Relaxed surfaces of ThYLa2N4 (P2/m)

Miller indices refer to the conventional cell with roughly a = 6.3 Å, b = 3.7 Å, c = 6.3 Å, beta = 109.5°. A slab's termination, or an adsorbate's site, needn't be the most stable one. Unless it was free, the lattice is the bulk crystal's, which may come from another functional.

A (111) slab (8 La, 16 N, 4 Th and 4 Y atoms), relaxed in r2SCAN:
32
Lattice="7.2675 0 0 -0.025 7.3403 0 0 0 23.5418" pbc="T T F"
La 3.664 0.049 7.949
La 7.262 0.022 7.919
Th 3.656 3.714 7.914
N 1.867 2 8.013
N 5.432 1.995 8.031
Y 7.251 3.716 8.105
N 1.814 5.448 8.095
N 5.446 5.446 8.052
N 3.647 3.812 10.247
N -0.011 3.814 10.373
Y 5.439 5.539 10.438
N 3.629 7.256 10.43
N 7.242 7.25 10.4
La 1.826 1.858 10.489
La 5.451 1.861 10.494
Th 1.816 5.531 10.473
La 3.627 3.669 13.047
La 7.251 3.672 13.052
N 1.811 5.62 13.141
N 5.423 5.615 13.112
Y 3.613 7.331 13.104
Th 7.237 7.339 13.068
N 1.82 1.716 13.169
N 5.43 1.718 13.295
N 7.263 0.082 15.447
Y 1.826 1.814 15.436
N 3.631 0.084 15.49
N 3.646 3.535 15.511
N 7.211 3.53 15.528
Th 5.421 1.816 15.628
La 1.815 5.508 15.622
La 5.413 5.481 15.592

A (111) slab with La2N2ThY beyond the crystal's formula (20 La, 38 N, 10 Th and 10 Y atoms), relaxed in r2SCAN:
78
Lattice="7.3404 0 0 0.0495 14.5349 0 0 0 26.1284" pbc="T T F"
Th 3.732 3.573 7.94
La 0.192 7.192 7.891
La 0.143 10.951 7.923
Th 3.682 10.972 7.896
La 7.334 0.04 7.951
N 2.003 1.818 8.032
La 0.033 3.578 7.968
N 2.006 5.521 8.025
N 2.024 9.143 8.008
N 2.008 12.591 8.017
Y 3.721 0.041 8.13
N 5.437 1.799 8.061
N 5.438 5.392 8.079
Y 3.692 7.172 8.065
N 5.44 12.72 8.081
N 3.854 10.873 10.215
N 3.811 3.606 10.263
N 3.854 7.279 10.331
N 3.798 0.003 10.391
N 7.29 3.624 10.396
N 7.303 7.269 10.386
N 7.308 10.895 10.377
N 7.303 14.532 10.416
La 1.866 1.81 10.533
Y 5.535 1.813 10.499
La 1.89 5.426 10.549
Th 5.555 5.451 10.477
La 1.919 9.082 10.497
Th 5.563 12.694 10.493
Y 5.592 9.078 10.562
La 1.903 12.717 10.556
N 5.636 1.832 12.938
N 5.673 9.092 12.899
N 5.675 5.43 12.967
N 5.692 12.7 12.982
Th 7.322 0.006 13.068
Y 0.012 3.634 13.064
La 3.683 3.634 13.064
Th 0.043 7.262 13.061
La 3.7 7.271 13.059
N 1.723 9.102 13.146
Y 0.037 10.901 13.064
La 3.707 10.901 13.064
La 3.714 14.531 13.069
N 1.69 1.837 13.161
N 1.729 5.435 13.19
N 1.742 12.711 13.23
La 5.475 1.841 15.58
Y 1.83 5.454 15.63
La 5.499 5.458 15.596
Th 1.851 9.108 15.636
La 5.512 9.085 15.572
Y 1.823 12.724 15.566
La 5.495 12.72 15.632
Th 1.81 1.817 15.652
N 0.075 3.644 15.733
N 0.112 7.27 15.713
N 3.568 7.265 15.738
N 0.111 14.533 15.743
N 0.106 10.908 15.752
N 3.56 14.523 15.798
N 3.554 3.661 15.865
N 3.561 10.93 15.913
N 1.927 1.875 18.049
Y 3.644 7.227 17.998
N 1.975 9.083 18.048
Y 3.673 0.096 18.063
N 5.359 1.746 18.104
N 5.362 5.45 18.097
N 1.928 5.468 18.067
N 5.406 9.211 18.111
N 5.39 12.659 18.12
La 7.173 0.075 18.238
Th 3.633 3.695 18.189
La 7.332 3.689 18.161
La 0.031 7.228 18.178
Th 3.733 10.83 18.233
La 7.272 10.852 18.206

A (111) slab with La2ThY beyond the crystal's formula (20 La, 36 N, 10 Th and 10 Y atoms), relaxed in r2SCAN:
76
Lattice="7.3404 0 0 0.0495 14.5349 0 0 0 26.1284" pbc="T T F"
La 0.071 7.005 7.876
Th 3.751 11.145 7.919
La 0.043 0.049 8.015
La 0.054 3.513 8.003
Th 3.729 3.526 7.957
N 2.032 5.448 8.018
Y 3.734 7.026 8.027
La 0.092 11.083 7.995
N 2.105 12.707 8.041
N 2.018 1.807 8.059
N 5.443 1.795 8.095
N 5.44 5.439 8.053
N 5.436 12.702 8.104
Y 3.726 0.071 8.182
N 3.867 10.9 10.202
N 3.817 3.595 10.276
N 3.842 7.274 10.277
N 3.816 0.01 10.443
N 7.285 3.608 10.424
N 7.284 7.243 10.359
N 7.298 10.92 10.387
N 7.259 0.004 10.476
Y 5.545 1.808 10.54
La 1.885 5.427 10.546
Th 5.548 5.422 10.506
La 1.887 9.083 10.485
Y 5.579 9.076 10.529
La 1.873 1.804 10.583
La 1.91 12.728 10.606
Th 5.572 12.727 10.582
N 5.664 9.088 12.86
N 5.64 1.84 12.962
N 5.669 5.425 12.959
Th 0.034 7.257 13.009
La 3.685 7.271 13.004
N 1.727 9.11 13.044
Th 7.331 0.01 13.119
Y 0.012 3.634 13.064
La 3.683 3.634 13.064
Y 0.037 10.901 13.064
La 3.707 10.901 13.064
N 5.688 12.692 13.085
La 3.73 14.531 13.125
N 1.696 1.842 13.169
N 1.725 5.428 13.167
N 1.751 12.714 13.268
La 5.492 5.463 15.545
Th 1.843 9.075 15.546
La 5.505 9.075 15.523
Th 1.817 1.846 15.622
La 5.48 1.84 15.582
Y 1.82 5.46 15.588
Y 1.835 12.726 15.6
La 5.528 12.719 15.644
N 0.08 3.659 15.704
N 0.106 7.264 15.653
N 3.549 7.258 15.685
N 0.116 10.882 15.742
N 0.081 0.024 15.769
N 3.548 3.672 15.852
N 3.548 10.903 15.927
N 3.573 14.528 15.851
Y 3.639 7.196 17.947
N 1.922 5.472 18.034
N 1.978 9.1 18.024
Y 3.631 0.241 18.102
N 1.925 1.828 18.075
N 5.333 1.819 18.111
La 7.311 3.754 18.125
N 5.347 5.46 18.069
La 7.322 7.219 18.113
N 5.31 9.096 18.088
La 7.322 10.72 18.133
Th 3.636 3.741 18.171
Th 3.664 10.657 18.209
La 7.294 0.263 18.252

A (111) slab with La4 beyond the crystal's formula (20 La, 32 N, 8 Th and 8 Y atoms), relaxed in r2SCAN:
68
Lattice="7.2675 0 0 -0.05 14.6806 0 0 0 26.1284" pbc="T T F"
La 0.011 0.283 7.942
La 7.229 7.031 7.889
La 3.652 0.156 8.012
N 5.448 1.919 8.039
Th 3.646 3.654 7.998
La 3.661 7.138 7.955
N 1.819 1.895 8.05
N 1.801 5.396 8.078
N 5.448 5.4 8.064
Y 7.245 3.662 8.184
N 3.643 3.78 10.284
N -0.017 7.244 10.332
N 3.614 7.284 10.319
N -0.013 3.785 10.417
La 5.428 9.375 10.397
N -0.049 14.562 10.444
N 3.603 14.556 10.382
Th 1.805 5.516 10.532
Y 5.44 5.534 10.517
La 1.799 9.261 10.463
Th 1.775 12.782 10.498
La 1.815 1.814 10.611
La 5.455 1.818 10.607
N 3.61 11.17 10.585
N 7.224 11.172 10.599
Y 5.402 12.851 10.666
N 5.403 5.657 12.909
N 1.83 5.662 12.956
Y 3.621 7.357 12.994
Th 7.222 7.353 13.007
N 1.787 12.984 12.961
La -0.013 3.67 13.064
La 3.621 3.67 13.064
N 1.798 9.031 13.074
La -0.038 11.01 13.064
La 3.596 11.01 13.064
N 5.394 12.99 13.054
Th -0.03 14.668 13.121
Y 3.572 14.664 13.134
N 1.839 1.684 13.219
N 5.412 1.679 13.172
N 5.405 9.037 13.167
La 1.787 5.522 15.522
La 5.428 5.526 15.517
Y 1.79 9.17 15.463
N -0.031 10.849 15.529
N 3.583 10.851 15.543
Y 1.803 1.806 15.611
Th 5.438 1.824 15.597
Th 5.417 9.239 15.631
N -0.012 3.556 15.711
N 3.59 7.465 15.746
N 7.241 7.459 15.685
La 1.764 12.646 15.731
La 5.393 12.76 15.665
N 3.628 0.056 15.809
N 7.259 0.096 15.797
N 3.6 3.56 15.844
Y -0.003 3.678 17.945
N 1.795 1.94 18.064
N 5.441 1.945 18.05
Th 3.596 3.687 18.131
N 1.794 5.422 18.089
N 5.424 5.446 18.078
La 3.59 7.184 18.117
La 3.582 0.203 18.173
La 0.013 0.31 18.239
La 7.231 7.058 18.186
